Relaxed point defects in Cd5OS4 (I-4m2)

Each is one defect in a periodic cell, named by the atoms that it adds and removes. Nearby atoms may have rearranged, and its site needn't be the most stable one. Unless it was free, the lattice is the bulk crystal's, which may come from another functional.

Cl in place of one S atom (Cd90ClO18S71, charge +1), relaxed in r2SCAN:
180
Lattice="-10.2329 -2.0466 -13.8151 -2.0466 -10.2329 13.8151 -6.1398 10.2329 13.8151" pbc="T T T"
S -8.19 -2.043 -9.316
Cd -10.24 -2.044 -7.839
O -10.234 -4.09 -6.904
O -10.234 0.001 -6.903
Cd -8.189 -4.082 -5.972
Cd -12.281 -0.005 -5.977
Cd -8.185 -0.002 -5.975
S -12.287 -2.047 -4.49
S -8.185 -2.043 -4.485
S -12.283 2.04 -4.49
Cd -10.239 -6.139 -2.995
Cd -10.237 -2.055 -3.009
Cd -6.135 -2.046 -3.004
Cd -10.234 2.051 -3.007
S -10.227 -8.185 -1.498
S -10.235 -4.089 -1.492
S -6.13 -4.086 -1.495
S -10.236 -0.003 -1.51
S -6.125 0 -1.503
S -2.037 0.004 -1.496
S -14.335 4.094 -1.503
S -10.233 4.081 -1.485
Cd -12.272 -12.274 0.004
Cd -12.272 -8.184 0.006
Cd -8.189 -8.187 0.011
Cd -12.297 -4.109 -0.019
Cd -8.178 -4.109 -0.013
Cd -4.087 -4.094 0.009
Cd -12.289 -0.004 -0.04
Cd -8.183 -0.003 -0.04
Cd -4.081 0.001 0.001
Cd -12.296 4.106 -0.012
S -12.274 -10.228 1.505
S -12.274 -6.131 1.508
S -8.189 -6.134 1.51
S -12.313 -2.039 1.485
S -8.154 -2.037 1.487
S -4.083 -2.043 1.504
S -12.315 2.032 1.485
S -8.153 2.031 1.487
S -4.083 2.046 1.503
S -16.367 6.145 1.504
S -12.273 6.131 1.51
Cd -10.234 -2.239 2.839
Cd -10.234 2.235 2.837
Cd -10.231 -10.231 3.007
Cd -10.233 -6.152 3.012
Cd -6.137 -6.153 3.003
Cd -14.326 -6.149 3.001
Cd -14.352 -2.06 3.015
Cd -6.111 -2.062 3.012
Cd -2.037 -2.045 3.006
Cd -2.037 2.044 3.006
Cd -14.354 2.058 3.015
Cd -6.111 2.058 3.011
Cd -10.232 6.148 3.014
Cd -14.325 6.151 3.004
Cl -10.234 -0.001 4.435
S -14.326 -8.187 4.495
S -10.232 -8.184 4.504
S -6.134 -8.191 4.497
S -14.329 -4.101 4.498
S -10.233 -4.08 4.515
S -6.134 -4.102 4.496
S -2.046 -4.093 4.49
S -14.283 -0.001 4.489
S -6.178 -0.001 4.486
S -2.058 0 4.497
S -14.33 4.1 4.498
S -10.234 4.075 4.514
S -6.137 4.097 4.497
Cd -12.283 -8.188 5.98
Cd -8.18 -8.189 5.979
Cd -12.295 -4.101 5.983
Cd -8.167 -4.104 5.98
Cd -4.084 -4.097 5.98
Cd -16.354 0.002 5.968
Cd -4.109 0.001 5.967
Cd -16.38 4.099 5.98
Cd -12.296 4.104 5.983
Cd -8.171 4.103 5.981
Cd -4.088 4.097 5.98
Cd -12.284 8.191 5.979
Cd -12.369 0.001 6.126
Cd -8.096 0.002 6.114
O -8.183 -10.232 6.913
O -12.276 -6.137 6.913
O -8.183 -6.138 6.912
O -4.086 -6.141 6.91
O -16.362 -2.044 6.904
O -12.262 -2.042 6.919
O -8.199 -2.041 6.914
O -4.098 -2.044 6.903
O -16.363 2.047 6.904
O -12.264 2.044 6.919
O -8.2 2.042 6.916
O -4.099 2.045 6.904
O -12.277 6.14 6.912
O -8.185 6.139 6.911
Cd -6.133 -10.23 7.841
Cd -10.229 -6.156 7.845
Cd -6.13 -6.151 7.843
Cd -14.325 -6.148 7.846
Cd -2.038 -6.143 7.843
Cd -2.049 -2.044 7.84
Cd -10.231 6.157 7.845
Cd -6.136 6.151 7.847
Cd -14.337 -2.069 7.868
Cd -10.227 -2.081 7.896
Cd -6.125 -2.07 7.862
Cd -14.338 2.072 7.868
Cd -10.23 2.082 7.897
Cd -6.126 2.068 7.863
S -10.23 -8.193 9.331
S -6.13 -8.189 9.329
S -14.319 -4.107 9.337
S -10.233 -4.124 9.348
S -6.142 -4.107 9.33
S -2.044 -4.092 9.321
S -14.313 0.001 9.315
S -10.235 -0.001 9.318
S -6.157 -0.001 9.31
S -14.322 4.111 9.336
S -10.233 4.124 9.345
S -6.148 4.106 9.331
S -10.226 8.195 9.329
Cd -8.178 -8.188 10.811
Cd -4.083 -8.184 10.818
Cd -16.376 -4.086 10.82
Cd -12.281 -4.1 10.838
Cd -8.179 -4.097 10.831
Cd -4.086 -4.1 10.814
Cd -16.366 0.001 10.818
Cd -12.282 -0.001 10.83
Cd -8.189 -0.002 10.827
Cd -4.103 -0.003 10.804
Cd -12.283 4.095 10.834
Cd -8.184 4.102 10.836
Cd -4.094 4.096 10.813
Cd -8.18 8.193 10.818
S -8.175 -6.146 12.32
S -4.084 -6.138 12.32
S -16.362 -2.043 12.32
S -12.277 -2.048 12.324
S -8.193 -2.048 12.322
S -4.107 -2.047 12.306
S -12.281 2.045 12.324
S -8.193 2.045 12.318
S -4.112 2.044 12.304
S -8.184 6.149 12.323
Cd -10.219 -6.129 13.805
Cd -6.128 -6.139 13.82
Cd -10.235 -2.052 13.829
Cd -14.323 -2.048 13.828
Cd -6.144 -2.049 13.819
Cd -10.236 2.042 13.825
Cd -6.149 2.046 13.819
Cd -6.141 6.146 13.824
S -10.235 -4.104 15.327
S -6.138 -4.093 15.319
S -14.323 -0.001 15.324
S -10.233 -0.005 15.323
S -6.145 -0.001 15.317
S -10.233 4.091 15.319
S -6.145 4.092 15.317
Cd -8.182 -4.087 16.817
Cd -12.278 -0.005 16.823
Cd -8.19 0.001 16.823
Cd -8.191 4.091 16.821
S -12.28 -2.052 18.318
S -8.186 -2.047 18.31
S -8.172 2.046 18.311
Cd -10.229 -2.042 19.795
Cd -6.145 -2.048 19.795
Cd -10.224 2.047 19.791
O -6.137 -4.092 20.729
O -10.226 0.002 20.725
Cd -8.179 0.007 21.656
S -8.182 -2.038 23.14
S -8.175 2.048 23.143
